Relaxed point defects in Pt3Sn2 (Cmcm)

Each is one defect in a periodic cell, named by the atoms that it adds and removes. Nearby atoms may have rearranged, and its site needn't be the most stable one. Unless it was free, the lattice is the bulk crystal's, which may come from another functional.

One Pt vacancy (Pt35Sn24), relaxed in r2SCAN:
59
Lattice="-11.4969 0 0 -5.7484 -6.2882 -7.8389 22.9937 0 15.6778" pbc="T T T"
Pt -7.651 -4.304 -4.383
Pt -3.846 -4.304 -4.383
Pt -11.497 -4.298 -4.341
Sn -9.582 -6.252 -3.913
Sn -5.748 -6.285 -3.911
Sn -1.914 -6.252 -3.913
Pt -7.675 -5.919 -1.933
Pt -3.822 -5.919 -1.933
Pt 0 -5.936 -1.919
Sn -7.666 -3.205 -1.937
Sn -3.831 -3.205 -1.937
Sn 0 -3.22 -1.867
Pt -9.554 -1.956 -0.457
Pt -5.748 -1.95 -0.469
Pt -1.943 -1.956 -0.457
Pt 0 -4.485 0.524
Pt -3.821 -4.331 0.489
Pt 3.821 -4.331 0.489
Sn -5.748 -3.094 1.96
Sn -1.875 -3.122 1.96
Sn 1.875 -3.122 1.96
Pt -5.748 -0.362 1.96
Pt -1.9 -0.381 1.96
Pt 1.9 -0.381 1.96
Pt 0 -4.485 3.395
Pt 3.821 -4.331 3.43
Pt 7.676 -4.331 3.43
Pt -1.943 -1.956 4.376
Pt 1.943 -1.956 4.376
Pt 5.748 -1.95 4.388
Pt 11.497 -5.936 5.839
Sn 0 -3.22 5.786
Pt 3.822 -5.919 5.853
Pt 7.675 -5.919 5.853
Sn 3.831 -3.205 5.857
Sn 7.666 -3.205 5.857
Pt 1.879 -2.015 7.35
Pt 5.748 -2.008 7.386
Pt 9.618 -2.015 7.35
Sn 5.748 -6.285 7.831
Sn 9.582 -6.252 7.833
Sn 13.411 -6.252 7.833
Sn 11.497 -0.007 7.849
Sn 3.847 -0.082 7.886
Sn 7.65 -0.082 7.886
Pt 7.651 -4.304 8.302
Pt 11.497 -4.298 8.261
Pt 15.343 -4.304 8.302
Sn 9.59 -3.123 9.799
Sn 13.404 -3.123 9.799
Sn 5.748 -3.01 9.799
Pt 9.562 -0.409 9.799
Pt 13.432 -0.409 9.799
Sn 7.65 -0.082 11.712
Sn 15.344 -0.082 11.712
Sn 11.497 -0.007 11.749
Pt 9.618 -2.015 12.247
Pt 13.376 -2.015 12.247
Pt 17.245 -2.008 12.211
